Relaxed structures from a DFT study of these cases:
- RuO4 adsorbed on a full inhibitor layer of ethanethiol (bound by EtSH → C2H5S* + ½ H2; 5.0 per nm²) on bare TiN(100)
- the reaction RuO4 → RuO3* + O* at a full inhibitor layer of ethanethiol (bound by EtSH → C2H5S* + ½ H2; 5.0 per nm²) on bare TiN(100)
- RuO4 adsorbed on a full inhibitor layer of ethanethiol (bound by EtSH → C2H5S* + ½ H2; 5.0 per nm²), less one molecule per cell, on bare TiN(100)
- the reaction RuO4 → RuO3* + O* at a full inhibitor layer of ethanethiol (bound by EtSH → C2H5S* + ½ H2; 5.0 per nm²), less one molecule per cell, on bare TiN(100)

They can include metastable forms and reference structures, such as a clean host or a free molecule. Learned potentials proposed many of the starting structures, and made any amorphous part.

A slab (C16H40N80O4RuS8Ti80), relaxed in r2SCAN+rVV10 with the first 80 atoms held:
229
Lattice="13.3585 0 0 0 13.3585 0 0 0 25" pbc="T T F"
N 0 0 6
N 6.679 0 6
Ti 4.676 0.668 6
Ti 11.355 0.668 6
N 2.672 1.336 6
N 9.351 1.336 6
Ti 0.668 2.004 6
Ti 7.347 2.004 6
N 5.343 2.672 6
N 12.023 2.672 6
Ti 3.34 3.34 6
Ti 10.019 3.34 6
N 1.336 4.008 6
N 8.015 4.008 6
Ti 6.011 4.676 6
Ti 12.691 4.676 6
N 4.008 5.343 6
N 10.687 5.343 6
Ti 2.004 6.011 6
Ti 8.683 6.011 6
N 0 6.679 6
N 6.679 6.679 6
Ti 4.676 7.347 6
Ti 11.355 7.347 6
N 2.672 8.015 6
N 9.351 8.015 6
Ti 0.668 8.683 6
Ti 7.347 8.683 6
N 5.343 9.351 6
N 12.023 9.351 6
Ti 3.34 10.019 6
Ti 10.019 10.019 6
N 1.336 10.687 6
N 8.015 10.687 6
Ti 6.011 11.355 6
Ti 12.691 11.355 6
N 4.008 12.023 6
N 10.687 12.023 6
Ti 2.004 12.691 6
Ti 8.683 12.691 6
Ti 0 0 8.112
Ti 6.679 0 8.112
N 4.676 0.668 8.112
N 11.355 0.668 8.112
Ti 2.672 1.336 8.112
Ti 9.351 1.336 8.112
N 0.668 2.004 8.112
N 7.347 2.004 8.112
Ti 5.343 2.672 8.112
Ti 12.023 2.672 8.112
N 3.34 3.34 8.112
N 10.019 3.34 8.112
Ti 1.336 4.008 8.112
Ti 8.015 4.008 8.112
N 6.011 4.676 8.112
N 12.691 4.676 8.112
Ti 4.008 5.343 8.112
Ti 10.687 5.343 8.112
N 2.004 6.011 8.112
N 8.683 6.011 8.112
Ti 0 6.679 8.112
Ti 6.679 6.679 8.112
N 4.676 7.347 8.112
N 11.355 7.347 8.112
Ti 2.672 8.015 8.112
Ti 9.351 8.015 8.112
N 0.668 8.683 8.112
N 7.347 8.683 8.112
Ti 5.343 9.351 8.112
Ti 12.023 9.351 8.112
N 3.34 10.019 8.112
N 10.019 10.019 8.112
Ti 1.336 10.687 8.112
Ti 8.015 10.687 8.112
N 6.011 11.355 8.112
N 12.691 11.355 8.112
Ti 4.008 12.023 8.112
Ti 10.687 12.023 8.112
N 2.004 12.691 8.112
N 8.683 12.691 8.112
N 0.006 0.005 10.229
Ti 11.326 0.639 10.215
Ti 4.705 0.668 10.224
N 2.68 1.336 10.241
Ti 0.678 2.049 10.204
Ti 7.338 1.98 10.238
N 12.023 2.671 10.24
Ti 3.356 3.328 10.227
Ti 10.03 3.355 10.234
N 1.343 4.012 10.245
Ti 6.019 4.68 10.222
Ti 12.694 4.699 10.223
Ti 1.997 5.998 10.23
Ti 8.683 6.007 10.221
Ti 11.36 7.338 10.25
Ti 4.674 7.367 10.236
Ti 0.672 8.688 10.228
Ti 7.313 8.686 10.239
Ti 3.374 10.003 10.224
Ti 10.003 10.054 10.227
N 1.337 10.689 10.247
N 8.002 10.681 10.231
Ti 12.646 11.35 10.213
Ti 2.037 12.684 10.221
N 9.349 1.332 10.27
N 5.352 2.673 10.253
N 8.019 3.996 10.253
N 4.011 5.348 10.252
N 10.692 5.347 10.251
N 0.004 6.691 10.261
N 6.678 6.68 10.25
N 2.668 8.011 10.264
N 9.346 8.019 10.254
N 5.343 9.353 10.269
N 12.011 9.351 10.263
Ti 6.015 11.356 10.266
N 4.017 12.022 10.254
N 10.68 12.024 10.272
Ti 8.683 12.667 10.251
N 6.686 13.353 10.26
Ti 0.011 0.005 12.196
Ti 2.663 1.346 12.239
Ti 12.04 2.696 12.24
Ti 3.999 5.328 12.249
Ti 9.358 7.976 12.249
Ti 1.335 10.693 12.228
N 4.667 0.681 12.285
N 11.421 0.677 12.262
N 0.67 1.993 12.299
N 3.34 3.334 12.325
Ti 8.031 4.01 12.254
N 6.025 4.689 12.277
N 12.708 4.688 12.292
N 2.013 5.966 12.28
N 8.703 6.01 12.283
Ti 0.011 6.698 12.291
N 7.35 8.641 12.293
N 0.635 8.724 12.325
N 3.311 10.023 12.317
N 9.974 10.016 12.255
N 5.996 11.361 12.311
N 12.717 11.407 12.293
N 8.7 12.667 12.254
Ti 9.399 1.317 12.378
N 7.361 2.005 12.366
N 10.021 3.316 12.354
N 4.653 7.341 12.362
N 11.354 7.357 12.384
Ti 12.012 9.39 12.377
Ti 3.973 12.055 12.359
N 1.987 12.704 12.353
Ti 5.34 2.688 12.502
Ti 1.329 3.999 12.486
Ti 10.699 5.325 12.488
Ti 6.682 6.656 12.504
Ti 2.633 8.014 12.453
Ti 6.696 0.038 12.582
Ti 5.308 9.321 12.619
Ti 8.038 10.656 12.63
Ti 10.687 12.038 12.696
O 7.919 10.708 14.342
O 6.63 13.127 14.33
O 5.392 9.661 14.36
S 9.895 0.225 14.612
H 9.132 7.256 14.591
S 11.236 10.292 14.571
H 11.731 1.827 14.668
H 2.759 1.965 14.671
S 1.934 7.781 14.735
S 5.206 2.957 14.825
S 1.17 3.785 14.835
S 10.738 4.982 14.819
S 6.88 6.472 14.824
H 1.078 1.383 14.884
H 7.532 3.605 14.938
H 12.845 6.135 14.878
H 3.913 6.382 14.89
H 7.984 8.612 14.915
Ru 6.056 11.388 14.917
S 3.93 12.331 14.896
H 1.82 11.271 14.956
H 3.128 10.089 15.07
C 1.816 2.122 15.22
C 8.271 7.599 15.197
H 13.096 11.689 15.159
H 7.293 1.876 15.307
H 11.51 7.22 15.292
C 11.334 1.073 15.361
C 2.776 11.048 15.447
H 12.121 0.331 15.526
C 6.913 2.883 15.487
C 11.919 6.22 15.462
C 3.176 6.752 15.612
C 12.598 10.843 15.648
H 13.323 10.028 15.717
H 2.642 5.888 16.008
H 4.451 8.366 16.289
H 10.165 2.488 16.49
O 6.293 11.293 16.584
C 10.948 1.75 16.663
C 2.107 1.968 16.701
C 3.886 7.53 16.705
C 8.659 7.538 16.662
H 9.493 8.221 16.847
H 2.524 0.977 16.896
C 12.24 5.991 16.926
H 8.957 6.527 16.944
H 11.277 11.977 16.937
H 2.838 2.71 17.021
C 6.924 3.236 16.962
C 2.622 11.028 16.955
C 12.072 11.234 17.02
H 11.812 2.274 17.079
H 6.55 4.249 17.119
H 12.679 5.003 17.07
H 4.591 6.871 17.218
H 1.944 10.221 17.245
H 1.196 2.095 17.29
H 7.945 3.183 17.348
H 12.964 6.739 17.262
H 7.822 7.848 17.288
H 2.224 11.971 17.333
H 10.59 1.022 17.393
H 3.173 7.912 17.437
H 3.587 10.849 17.431
H 6.305 2.54 17.53
H 11.345 6.071 17.543
H 11.656 10.365 17.531
H 12.876 11.643 17.636

A slab (C16H40N80O4RuS8Ti80), relaxed in r2SCAN+rVV10 with the first 80 atoms held:
229
Lattice="13.3585 0 0 0 13.3585 0 0 0 25" pbc="T T F"
N 0 0 6
N 6.679 0 6
Ti 4.676 0.668 6
Ti 11.355 0.668 6
N 2.672 1.336 6
N 9.351 1.336 6
Ti 0.668 2.004 6
Ti 7.347 2.004 6
N 5.343 2.672 6
N 12.023 2.672 6
Ti 3.34 3.34 6
Ti 10.019 3.34 6
N 1.336 4.008 6
N 8.015 4.008 6
Ti 6.011 4.676 6
Ti 12.691 4.676 6
N 4.008 5.343 6
N 10.687 5.343 6
Ti 2.004 6.011 6
Ti 8.683 6.011 6
N 0 6.679 6
N 6.679 6.679 6
Ti 4.676 7.347 6
Ti 11.355 7.347 6
N 2.672 8.015 6
N 9.351 8.015 6
Ti 0.668 8.683 6
Ti 7.347 8.683 6
N 5.343 9.351 6
N 12.023 9.351 6
Ti 3.34 10.019 6
Ti 10.019 10.019 6
N 1.336 10.687 6
N 8.015 10.687 6
Ti 6.011 11.355 6
Ti 12.691 11.355 6
N 4.008 12.023 6
N 10.687 12.023 6
Ti 2.004 12.691 6
Ti 8.683 12.691 6
Ti 0 0 8.112
Ti 6.679 0 8.112
N 4.676 0.668 8.112
N 11.355 0.668 8.112
Ti 2.672 1.336 8.112
Ti 9.351 1.336 8.112
N 0.668 2.004 8.112
N 7.347 2.004 8.112
Ti 5.343 2.672 8.112
Ti 12.023 2.672 8.112
N 3.34 3.34 8.112
N 10.019 3.34 8.112
Ti 1.336 4.008 8.112
Ti 8.015 4.008 8.112
N 6.011 4.676 8.112
N 12.691 4.676 8.112
Ti 4.008 5.343 8.112
Ti 10.687 5.343 8.112
N 2.004 6.011 8.112
N 8.683 6.011 8.112
Ti 0 6.679 8.112
Ti 6.679 6.679 8.112
N 4.676 7.347 8.112
N 11.355 7.347 8.112
Ti 2.672 8.015 8.112
Ti 9.351 8.015 8.112
N 0.668 8.683 8.112
N 7.347 8.683 8.112
Ti 5.343 9.351 8.112
Ti 12.023 9.351 8.112
N 3.34 10.019 8.112
N 10.019 10.019 8.112
Ti 1.336 10.687 8.112
Ti 8.015 10.687 8.112
N 6.011 11.355 8.112
N 12.691 11.355 8.112
Ti 4.008 12.023 8.112
Ti 10.687 12.023 8.112
N 2.004 12.691 8.112
N 8.683 12.691 8.112
N 0.005 0.004 10.226
Ti 11.324 0.644 10.22
Ti 4.709 0.664 10.223
N 2.682 1.335 10.239
Ti 0.674 2.046 10.196
Ti 7.339 1.984 10.244
Ti 3.359 3.325 10.23
Ti 10.035 3.356 10.24
Ti 6.022 4.677 10.217
Ti 12.696 4.71 10.229
Ti 1.989 5.996 10.229
Ti 8.685 6.007 10.22
N 6.68 6.679 10.249
Ti 4.683 7.362 10.227
Ti 0.654 8.687 10.218
Ti 7.314 8.687 10.237
Ti 3.376 10.005 10.219
Ti 10.001 10.055 10.225
N 1.336 10.691 10.241
N 8.002 10.68 10.231
Ti 12.641 11.354 10.208
Ti 2.038 12.687 10.215
N 9.349 1.334 10.274
N 5.353 2.67 10.255
N 12.025 2.676 10.252
N 1.343 4.01 10.251
N 8.023 3.996 10.258
N 4.009 5.345 10.251
N 10.693 5.349 10.255
N 0.008 6.692 10.279
Ti 11.369 7.336 10.252
N 2.666 8.011 10.266
N 9.349 8.018 10.255
N 5.342 9.352 10.267
N 12.005 9.354 10.261
Ti 6.017 11.353 10.264
N 4.017 12.021 10.251
N 10.678 12.026 10.272
Ti 8.683 12.667 10.254
N 6.688 13.353 10.263
Ti 0.009 0.004 12.192
Ti 2.667 1.339 12.237
Ti 4 5.327 12.243
Ti 9.356 7.977 12.246
Ti 1.331 10.703 12.216
N 4.667 0.675 12.281
N 11.423 0.68 12.277
N 0.678 1.972 12.257
Ti 12.049 2.7 12.261
N 3.335 3.334 12.341
Ti 8.032 4.019 12.264
N 6.02 4.687 12.268
N 12.709 4.703 12.3
N 2.03 5.949 12.272
N 8.706 6.016 12.275
N 7.35 8.634 12.298
N 0.624 8.756 12.266
N 3.306 10.016 12.327
N 9.972 10.016 12.256
N 5.994 11.352 12.311
N 12.714 11.41 12.29
N 1.987 12.703 12.345
N 8.696 12.664 12.254
Ti 9.402 1.319 12.385
N 7.359 2.007 12.382
N 10.024 3.318 12.351
Ti 0.046 6.713 12.37
N 4.649 7.34 12.363
N 11.36 7.36 12.403
Ti 2.64 8.025 12.373
Ti 12.005 9.393 12.377
Ti 3.974 12.039 12.356
Ti 5.344 2.687 12.513
Ti 1.323 3.99 12.464
Ti 10.71 5.338 12.502
Ti 6.68 6.649 12.491
Ti 6.692 0.035 12.582
Ti 5.31 9.311 12.606
Ti 8.034 10.652 12.638
Ti 10.684 12.04 12.704
O 7.914 10.694 14.348
O 6.598 13.111 14.327
O 5.395 9.627 14.354
S 9.85 0.198 14.611
H 9.064 7.271 14.646
S 1.478 7.662 14.556
S 11.228 10.296 14.571
H 2.661 2.003 14.683
H 1.065 1.196 14.806
H 11.685 1.792 14.765
S 5.126 2.927 14.827
S 0.826 3.588 14.771
S 10.616 4.912 14.814
S 6.872 6.319 14.801
H 2.912 5.752 14.9
H 1.812 11.111 14.904
Ru 6.034 11.366 14.902
S 3.887 12.257 14.893
H 7.821 8.533 14.951
H 7.355 2.021 15.052
H 12.625 6.185 15.141
H 3.165 9.982 15.064
C 1.68 2.026 15.18
C 8.165 7.538 15.233
H 13.072 11.701 15.21
C 11.253 1.037 15.432
C 2.764 10.929 15.42
H 12.025 0.289 15.634
C 2.492 6.522 15.558
H 11.204 7.119 15.599
H 4.26 7.781 15.637
C 6.696 2.583 15.715
C 11.671 6.133 15.673
H 13.303 10.026 15.726
C 12.575 10.839 15.671
H 7.148 3.555 15.928
H 1.812 5.998 16.233
C 3.584 7.257 16.314
H 10.016 2.437 16.514
O 6.271 11.291 16.573
H 5.979 0.828 16.749
C 10.796 1.702 16.719
C 1.914 1.882 16.673
C 8.507 7.485 16.709
H 2.458 0.956 16.872
H 4.18 6.54 16.884
H 9.294 8.212 16.93
C 2.572 10.929 16.925
C 6.426 1.794 16.983
H 2.516 2.712 17.043
H 8.849 6.49 16.996
H 3.158 7.982 17.01
C 12.03 11.186 17.047
H 11.228 11.923 16.979
C 11.913 5.732 17.116
H 0.968 1.866 17.217
H 11.635 2.227 17.182
H 12.436 4.776 17.162
H 1.901 10.116 17.214
H 7.632 7.741 17.309
H 2.145 11.871 17.274
H 10.407 0.966 17.424
H 3.53 10.781 17.426
H 7.367 1.612 17.51
H 11.617 10.298 17.528
H 12.531 6.486 17.612
H 5.756 2.338 17.651
H 10.976 5.642 17.669
H 12.823 11.586 17.685

A slab (C16H40N80O4RuS8Ti80, net moment 1.3 μB), relaxed in r2SCAN+rVV10 with the first 80 atoms held:
229
Lattice="13.3585 0 0 0 13.3585 0 0 0 25" pbc="T T F"
N 0 0 6
N 6.679 0 6
Ti 4.676 0.668 6
Ti 11.355 0.668 6
N 2.672 1.336 6
N 9.351 1.336 6
Ti 0.668 2.004 6
Ti 7.347 2.004 6
N 5.343 2.672 6
N 12.023 2.672 6
Ti 3.34 3.34 6
Ti 10.019 3.34 6
N 1.336 4.008 6
N 8.015 4.008 6
Ti 6.011 4.676 6
Ti 12.691 4.676 6
N 4.008 5.343 6
N 10.687 5.343 6
Ti 2.004 6.011 6
Ti 8.683 6.011 6
N 0 6.679 6
N 6.679 6.679 6
Ti 4.676 7.347 6
Ti 11.355 7.347 6
N 2.672 8.015 6
N 9.351 8.015 6
Ti 0.668 8.683 6
Ti 7.347 8.683 6
N 5.343 9.351 6
N 12.023 9.351 6
Ti 3.34 10.019 6
Ti 10.019 10.019 6
N 1.336 10.687 6
N 8.015 10.687 6
Ti 6.011 11.355 6
Ti 12.691 11.355 6
N 4.008 12.023 6
N 10.687 12.023 6
Ti 2.004 12.691 6
Ti 8.683 12.691 6
Ti 0 0 8.112
Ti 6.679 0 8.112
N 4.676 0.668 8.112
N 11.355 0.668 8.112
Ti 2.672 1.336 8.112
Ti 9.351 1.336 8.112
N 0.668 2.004 8.112
N 7.347 2.004 8.112
Ti 5.343 2.672 8.112
Ti 12.023 2.672 8.112
N 3.34 3.34 8.112
N 10.019 3.34 8.112
Ti 1.336 4.008 8.112
Ti 8.015 4.008 8.112
N 6.011 4.676 8.112
N 12.691 4.676 8.112
Ti 4.008 5.343 8.112
Ti 10.687 5.343 8.112
N 2.004 6.011 8.112
N 8.683 6.011 8.112
Ti 0 6.679 8.112
Ti 6.679 6.679 8.112
N 4.676 7.347 8.112
N 11.355 7.347 8.112
Ti 2.672 8.015 8.112
Ti 9.351 8.015 8.112
N 0.668 8.683 8.112
N 7.347 8.683 8.112
Ti 5.343 9.351 8.112
Ti 12.023 9.351 8.112
N 3.34 10.019 8.112
N 10.019 10.019 8.112
Ti 1.336 10.687 8.112
Ti 8.015 10.687 8.112
N 6.011 11.355 8.112
N 12.691 11.355 8.112
Ti 4.008 12.023 8.112
Ti 10.687 12.023 8.112
N 2.004 12.691 8.112
N 8.683 12.691 8.112
N 0.005 0.005 10.229
Ti 11.325 0.639 10.215
Ti 4.706 0.669 10.224
N 2.68 1.336 10.24
Ti 0.678 2.049 10.204
Ti 7.338 1.979 10.239
N 12.022 2.672 10.24
Ti 3.355 3.328 10.227
Ti 10.029 3.355 10.234
N 1.342 4.012 10.245
Ti 6.019 4.681 10.222
Ti 12.694 4.699 10.222
Ti 1.996 5.998 10.23
Ti 8.682 6.008 10.22
Ti 11.359 7.339 10.249
Ti 4.674 7.368 10.236
Ti 0.672 8.688 10.228
Ti 7.313 8.686 10.239
Ti 3.374 10.002 10.224
Ti 10.003 10.054 10.226
N 1.336 10.689 10.246
N 8.002 10.681 10.232
Ti 12.645 11.351 10.213
Ti 2.033 12.685 10.218
N 9.349 1.332 10.27
N 5.352 2.673 10.253
N 8.018 3.996 10.253
N 4.01 5.348 10.253
N 10.691 5.347 10.251
N 0.004 6.691 10.26
N 6.677 6.68 10.251
N 2.668 8.011 10.265
N 9.346 8.019 10.254
N 5.342 9.353 10.268
N 12.011 9.351 10.263
Ti 6.016 11.356 10.264
N 4.017 12.022 10.252
N 10.68 12.024 10.272
Ti 8.683 12.667 10.251
N 6.686 13.352 10.26
Ti 0.01 0.005 12.195
Ti 2.663 1.347 12.239
Ti 12.04 2.696 12.24
Ti 3.999 5.329 12.25
Ti 9.358 7.976 12.248
Ti 1.334 10.693 12.227
N 4.667 0.683 12.285
N 11.42 0.678 12.262
N 0.669 1.993 12.299
N 3.34 3.334 12.325
Ti 8.03 4.01 12.254
N 6.025 4.689 12.278
N 12.708 4.688 12.291
N 2.013 5.966 12.28
N 8.702 6.01 12.282
Ti 0.01 6.698 12.29
N 7.349 8.641 12.291
N 0.635 8.724 12.325
N 3.311 10.024 12.318
N 9.973 10.016 12.255
N 5.994 11.361 12.309
N 12.717 11.408 12.292
Ti 3.964 12.058 12.35
N 8.7 12.667 12.252
Ti 9.399 1.316 12.378
N 7.361 2.005 12.367
N 10.02 3.316 12.354
N 4.653 7.341 12.363
N 11.353 7.357 12.383
Ti 12.012 9.39 12.376
N 1.987 12.704 12.354
Ti 5.34 2.688 12.501
Ti 1.328 3.999 12.485
Ti 10.698 5.325 12.487
Ti 6.681 6.657 12.503
Ti 2.633 8.014 12.454
Ti 6.695 0.034 12.593
Ti 5.309 9.327 12.629
Ti 8.036 10.656 12.621
Ti 10.688 12.038 12.696
O 7.921 10.705 14.337
O 6.649 13.12 14.341
O 5.41 9.656 14.37
S 9.896 0.224 14.613
H 9.13 7.255 14.589
S 11.238 10.293 14.57
H 11.732 1.824 14.665
H 2.761 1.969 14.665
S 1.939 7.781 14.737
S 5.212 2.95 14.824
S 1.166 3.783 14.835
S 10.74 4.983 14.819
S 6.878 6.474 14.824
H 1.084 1.381 14.882
H 7.533 3.617 14.929
H 12.849 6.134 14.876
H 3.918 6.382 14.893
H 7.983 8.612 14.904
H 1.836 11.271 14.943
Ru 6.086 11.379 14.948
S 3.946 12.332 14.884
H 3.142 10.089 15.065
C 1.82 2.122 15.217
C 8.269 7.601 15.192
H 13.104 11.686 15.153
H 7.309 1.884 15.297
H 11.514 7.222 15.285
C 11.337 1.07 15.359
C 2.791 11.049 15.437
H 12.124 0.328 15.521
C 6.922 2.888 15.479
C 11.922 6.222 15.458
C 3.18 6.751 15.614
C 12.606 10.841 15.643
H 13.329 10.024 15.708
H 2.645 5.886 16.008
H 4.454 8.363 16.296
H 10.173 2.487 16.49
O 6.299 11.288 16.617
C 10.955 1.747 16.662
C 2.115 1.966 16.696
C 3.889 7.527 16.71
C 8.657 7.55 16.657
H 9.495 8.23 16.836
H 2.535 0.976 16.888
C 12.242 5.996 16.923
H 8.95 6.54 16.948
C 2.63 11.034 16.944
H 11.291 11.976 16.937
H 2.846 2.709 17.017
C 6.936 3.241 16.954
C 12.085 11.232 17.017
H 11.821 2.269 17.077
H 6.556 4.251 17.113
H 12.677 5.007 17.071
H 4.592 6.867 17.223
H 1.95 10.229 17.233
H 1.206 2.09 17.288
H 7.958 3.194 17.337
H 12.967 6.743 17.258
H 7.822 7.87 17.281
H 2.232 11.979 17.318
H 10.595 1.02 17.392
H 3.174 7.908 17.442
H 3.593 10.854 17.425
H 6.323 2.54 17.524
H 11.346 6.082 17.54
H 11.67 10.363 17.529
H 12.891 11.64 17.631

A slab (C16H40N80O4RuS8Ti80), relaxed in r2SCAN+rVV10 with the first 80 atoms held:
229
Lattice="13.3585 0 0 0 13.3585 0 0 0 25" pbc="T T F"
N 0 0 6
N 6.679 0 6
Ti 4.676 0.668 6
Ti 11.355 0.668 6
N 2.672 1.336 6
N 9.351 1.336 6
Ti 0.668 2.004 6
Ti 7.347 2.004 6
N 5.343 2.672 6
N 12.023 2.672 6
Ti 3.34 3.34 6
Ti 10.019 3.34 6
N 1.336 4.008 6
N 8.015 4.008 6
Ti 6.011 4.676 6
Ti 12.691 4.676 6
N 4.008 5.343 6
N 10.687 5.343 6
Ti 2.004 6.011 6
Ti 8.683 6.011 6
N 0 6.679 6
N 6.679 6.679 6
Ti 4.676 7.347 6
Ti 11.355 7.347 6
N 2.672 8.015 6
N 9.351 8.015 6
Ti 0.668 8.683 6
Ti 7.347 8.683 6
N 5.343 9.351 6
N 12.023 9.351 6
Ti 3.34 10.019 6
Ti 10.019 10.019 6
N 1.336 10.687 6
N 8.015 10.687 6
Ti 6.011 11.355 6
Ti 12.691 11.355 6
N 4.008 12.023 6
N 10.687 12.023 6
Ti 2.004 12.691 6
Ti 8.683 12.691 6
Ti 0 0 8.112
Ti 6.679 0 8.112
N 4.676 0.668 8.112
N 11.355 0.668 8.112
Ti 2.672 1.336 8.112
Ti 9.351 1.336 8.112
N 0.668 2.004 8.112
N 7.347 2.004 8.112
Ti 5.343 2.672 8.112
Ti 12.023 2.672 8.112
N 3.34 3.34 8.112
N 10.019 3.34 8.112
Ti 1.336 4.008 8.112
Ti 8.015 4.008 8.112
N 6.011 4.676 8.112
N 12.691 4.676 8.112
Ti 4.008 5.343 8.112
Ti 10.687 5.343 8.112
N 2.004 6.011 8.112
N 8.683 6.011 8.112
Ti 0 6.679 8.112
Ti 6.679 6.679 8.112
N 4.676 7.347 8.112
N 11.355 7.347 8.112
Ti 2.672 8.015 8.112
Ti 9.351 8.015 8.112
N 0.668 8.683 8.112
N 7.347 8.683 8.112
Ti 5.343 9.351 8.112
Ti 12.023 9.351 8.112
N 3.34 10.019 8.112
N 10.019 10.019 8.112
Ti 1.336 10.687 8.112
Ti 8.015 10.687 8.112
N 6.011 11.355 8.112
N 12.691 11.355 8.112
Ti 4.008 12.023 8.112
Ti 10.687 12.023 8.112
N 2.004 12.691 8.112
N 8.683 12.691 8.112
N 0.001 0.01 10.241
Ti 11.317 0.615 10.242
Ti 4.685 0.665 10.241
Ti 0.692 2.05 10.225
Ti 7.337 1.966 10.246
N 12.032 2.677 10.242
Ti 3.352 3.309 10.226
Ti 10.028 3.347 10.24
Ti 6.023 4.685 10.22
Ti 12.693 4.707 10.218
Ti 1.998 5.993 10.232
Ti 8.692 6 10.219
N 6.676 6.674 10.246
Ti 4.66 7.369 10.224
Ti 0.675 8.679 10.226
Ti 7.302 8.666 10.212
N 5.341 9.35 10.248
Ti 3.385 10.014 10.22
Ti 10.037 10.075 10.25
N 1.34 10.687 10.24
Ti 12.621 11.363 10.245
N 10.675 12.024 10.179
Ti 2.046 12.696 10.202
N 2.675 1.336 10.272
N 9.353 1.327 10.272
N 5.353 2.669 10.255
N 1.344 4.013 10.253
N 8.019 3.989 10.253
N 4.009 5.342 10.261
N 10.691 5.347 10.25
N 0.003 6.694 10.254
Ti 11.355 7.347 10.257
N 2.668 8.015 10.256
N 9.344 8.023 10.253
N 12.017 9.356 10.262
N 7.993 10.673 10.26
Ti 5.985 11.372 10.265
N 4.009 12.027 10.263
Ti 8.712 12.677 10.285
N 6.683 13.35 10.251
Ti 12.053 2.722 12.234
Ti 9.367 7.97 12.247
Ti 1.36 10.685 12.214
N 1.96 12.661 12.196
Ti 13.309 13.341 12.213
N 4.685 0.688 12.27
N 11.44 0.768 12.269
N 3.347 3.32 12.315
Ti 8.034 3.999 12.253
N 6.034 4.692 12.263
N 12.704 4.7 12.279
Ti 4.012 5.334 12.256
N 2.013 6.002 12.293
N 8.703 5.997 12.282
Ti 13.342 6.697 12.27
N 0.642 8.718 12.316
N 7.339 8.65 12.296
N 3.32 10.037 12.294
N 9.989 9.99 12.267
N 6.004 11.344 12.309
N 12.801 11.37 12.273
N 8.667 12.664 12.285
Ti 2.651 1.329 12.405
Ti 9.465 1.269 12.394
N 0.668 2.027 12.361
N 7.354 1.998 12.354
N 10.025 3.312 12.351
N 4.643 7.331 12.35
N 11.345 7.355 12.379
Ti 12.007 9.472 12.384
Ti 7.922 10.609 12.369
Ti 5.331 2.698 12.502
Ti 1.349 4.019 12.525
Ti 10.688 5.331 12.498
Ti 6.686 6.656 12.479
Ti 2.632 7.999 12.502
Ti 6.679 0.046 12.622
Ti 5.289 9.312 12.621
Ti 3.992 12.078 12.629
Ti 9.939 11.632 13.648
O 8.544 10.861 14.264
O 5.47 9.542 14.35
O 6.562 13.123 14.359
S 2.595 0.047 14.544
Ru 5.489 11.498 14.523
H 9.109 7.366 14.573
S 9.74 0.513 14.791
H 12.146 0.733 14.764
S 5.229 3.141 14.791
H 7.57 3.76 14.822
S 1.519 4.421 14.828
S 10.721 5.003 14.843
S 6.872 6.534 14.805
S 2.119 8.079 14.784
H 7.917 8.696 14.843
S 11.622 10.118 14.798
H 0.639 10.516 14.8
H 12.759 6.281 15.002
H 7.32 2.03 15.18
C 8.228 7.7 15.158
H 11.328 2.194 15.339
H 3.693 6.326 15.295
H 11.336 7.301 15.27
H 13.107 11.977 15.262
C 11.348 1.103 15.418
C 6.959 3.037 15.386
C 13.168 10.897 15.407
H 0.919 2.184 15.536
C 11.788 6.337 15.509
H 4.367 7.935 15.595
C 3.485 7.308 15.727
C 0.722 3.188 15.92
H 13.005 3.371 15.868
H 3.123 1.856 16.003
O 4.754 11.617 16.039
H 4.37 0.624 16.057
C 3.293 0.783 16.064
C 8.597 7.694 16.629
H 9.436 8.373 16.805
C 11.565 0.658 16.852
C 7.05 3.371 16.861
C 0.063 10.536 16.857
H 11.488 12.931 16.936
C 12 6.192 17.004
H 8.875 6.691 16.954
H 0.166 9.456 16.964
H 6.684 4.38 17.056
H 12.557 0.962 17.195
H 8.093 3.315 17.184
H 12.425 5.218 17.247
C 3.103 7.168 17.188
H 7.749 8.033 17.227
H 0.993 11.002 17.189
C 2.642 0.164 17.286
H 1.555 0.283 17.261
C 1.23 3.363 17.343
H 2.215 6.543 17.298
H 2.878 12.461 17.343
H 2.309 3.221 17.4
H 12.692 6.963 17.353
H 10.819 1.1 17.513
H 6.466 2.663 17.451
H 11.063 6.296 17.55
H 12.609 10.875 17.5
H 2.903 8.143 17.634
H 1.012 4.366 17.711
H 3.924 6.7 17.738
H 0.751 2.644 18.012
H 3.015 0.649 18.192
